Relaxed crystal structures

KBS2O8 (P4/ncc), relaxed in r2SCAN:
{"group": "P4/ncc", "origin": 2, "cell": {"a": 9, "c": 7.439}, "sites": [["K", "4c", 0.25, 0.25, 0.0654], ["B", "4b", 0.75, 0.25, 0], ["S", "8f", 0.0944, 0.9056, 0.25], ["O", "16g", 0.0492, 0.1216, 0.8255], ["O", "16g", 0.118, 0.7188, 0.8905]]}

B2O3 (Cmc21), relaxed in PBEsol:
{"group": "Cmc2_1", "cell": {"a": 7.827, "b": 4.625, "c": 4.135}, "sites": [["B", "8b", 0.1651, 0.1588, 0.4335], ["O", "4a", 0, 0.2448, 0.5012], ["O", "8b", 0.2906, 0.3697, 0.5826]]}

B2SO6 (I-42d), relaxed in r2SCAN:
{"group": "I-42d", "cell": {"a": 4.239, "c": 19.699}, "sites": [["S", "4a", 0, 0, 0], ["B", "8c", 0, 0, 0.3415], ["O", "16e", 0.2492, 0.1511, 0.0412], ["O", "8d", 0.6405, 0.25, 0.125]]}

B2O3 (P42/mnm), relaxed in r2SCAN:
{"group": "P4_2/mnm", "cell": {"a": 8.196, "c": 2.496}, "sites": [["B", "8i", 0.3406, 0.1242, 0], ["O", "8i", 0.3333, 0.9363, 0], ["O", "4f", 0.1857, 0.1857, 0]]}

B2O3 (P3121), relaxed in r2SCAN:
{"group": "P3_121", "cell": {"a": 4.182, "c": 7.06}, "sites": [["B", "6c", 0.4766, 0.3048, 0.2702], ["O", "6c", 0.6068, 0.2176, 0.0878], ["O", "3a", 0.1624, 0, "1/3"]]}

B2O3 (I-43d), relaxed in r2SCAN:
{"group": "I-43d", "cell": {"a": 9.596}, "sites": [["B", "48e", 0.2784, 0.8926, 0.1858], ["O", "48e", 0.3752, 0.9558, 0.071], ["O", "24d", 0.209, 0, 0.25]]}

B2O3 (P32), relaxed in r2SCAN:
{"group": "P3_2", "cell": {"a": 4.535, "c": 12.265}, "sites": [["B", "3a", 0.6571, 0.3488, 0.0021], ["B", "3a", 0.3625, 0.6785, 0.002], ["B", "3a", 0.3312, 0.9828, 0.1737], ["B", "3a", 0.6791, 0.6575, 0.1707], ["O", "3a", 0.6029, 0.3199, 0.1228], ["O", "3a", 0.4089, 0.7281, 0.1223], ["O", "3a", 0.0067, 0.9171, 0.1488], ["O", "3a", 0.4122, 0.995, 0.2961], ["O", "3a", 0.5906, 0.584, 0.2884], ["O", "3a", 0.0008, 0.4039, 0.2942]]}

B2O3 (P32), relaxed in PBEsol:
{"group": "P3_2", "cell": {"a": 4.552, "c": 24.658}, "sites": [["B", "3a", 0.6582, 0.35, 0.001], ["B", "3a", 0.362, 0.6775, 0.0009], ["B", "3a", 0.3314, 0.9833, 0.0856], ["B", "3a", 0.677, 0.6561, 0.0857], ["B", "3a", 0.3325, 0.6634, 0.1697], ["B", "3a", 0.6751, 0.3333, 0.1697], ["B", "3a", 0.3323, 0.9828, 0.2541], ["B", "3a", 0.678, 0.6561, 0.2527], ["O", "3a", 0.605, 0.3208, 0.0612], ["O", "3a", 0.4044, 0.7235, 0.061], ["O", "3a", 0.0043, 0.9174, 0.0745], ["O", "3a", 0.4202, -0.0018, 0.1444], ["O", "3a", 0.5876, 0.582, 0.1444], ["O", "3a", 0.0042, 0.41, 0.1589], ["O", "3a", 0.4266, 0.741, 0.2283], ["O", "3a", 0.5842, 0.3182, 0.2283], ["O", "3a", 0.0065, 0.9057, 0.2416], ["O", "3a", 0.4133, -0.0048, 0.3149], ["O", "3a", 0.5897, 0.5831, 0.3115], ["O", "3a", 0.0007, 0.4045, 0.3135]]}
